Relaxed structures: Cmcm LaRh(010) on Pm-3m CoAl(110)

2 cells of LaRh(010) on 3 of CoAl(110), with [100] along [1-10]; the film is strained by +3.1% and +0.4% in the plane and −2.9% along its normal. The learned potential PET-MAD placed the film on the substrate, for up to three pairs of terminations. DFT then relaxed up to 6 Å on each side of the interface, with the rest of the substrate held and the rest of the film rigid, and the same atoms of each slab alone.

The interface (18 Al, 18 Co, 8 La and 8 Rh atoms), relaxed in r2SCAN+rVV10:
52
Lattice="0 3.9832 0 -8.4495 0 0 0 0 34.56" pbc="T T F"
Al -7.041 0.005 6.952
Al -4.224 0.005 6.952
Al -1.408 0.005 6.952
Co -8.449 1.994 7.111
Co -5.632 1.994 7.111
Co -2.816 1.994 7.111
Al -7.041 1.991 9.002
Al -4.225 1.991 9.002
Al -1.408 1.991 9.002
Co -5.633 3.982 9.048
Co -2.816 3.982 9.048
Co 0 3.982 9.048
Al -7.042 0 10.995
Al -4.225 0 10.995
Al -1.409 0 10.995
Co -5.633 1.992 11.005
Co -2.816 1.992 11.005
Co 0 1.992 11.005
Al -7.044 1.99 12.986
Al -4.221 1.99 12.986
Al -1.408 1.99 12.998
Co -5.633 3.982 12.984
Co -2.801 3.982 12.998
Co -0.015 3.982 12.998
Co -5.633 1.99 14.944
Co -2.803 1.99 14.991
Co -0.012 1.99 14.991
Al -7.07 3.981 14.952
Al -4.196 3.981 14.953
Al -1.408 3.981 15.057
Co -5.633 3.981 16.789
Al -7.019 1.989 16.974
Al -4.245 1.989 16.972
Co -8.392 3.981 17.014
Co -2.872 3.981 17.016
Al -1.408 1.989 17.065
Rh -7.937 1.988 19.296
Rh -3.31 1.989 19.285
La -5.626 3.981 19.264
La -1.398 3.98 19.554
Rh -5.651 1.988 21.556
Rh -1.422 1.988 21.826
La -7.704 3.98 22.327
La -3.568 3.98 22.326
La -5.639 1.984 24.806
La -1.414 1.984 24.806
Rh -7.75 3.98 25.312
Rh -3.525 3.98 25.312
Rh -5.644 3.953 27.245
Rh -1.419 3.953 27.245
La -7.747 1.969 27.814
La -3.522 1.969 27.814

The strained slab of Cmcm LaRh(010) alone (8 La and 8 Rh atoms), relaxed in r2SCAN+rVV10:
16
Lattice="0 3.9832 0 -8.4495 0 0 0 0 21.6" pbc="T T F"
La -5.617 0.001 6.456
La -1.391 3.964 6.455
Rh -3.524 1.713 7.048
Rh -7.749 2.25 7.048
Rh -5.635 1.995 8.944
Rh -1.41 1.986 8.944
La -7.742 0.051 9.524
La -3.518 3.929 9.525
La -5.631 1.988 11.999
La -1.406 1.988 11.999
Rh -7.741 0 12.506
Rh -3.517 0 12.506
Rh -5.635 3.957 14.439
Rh -1.41 3.957 14.439
La -7.738 1.973 15.008
La -3.514 1.973 15.008
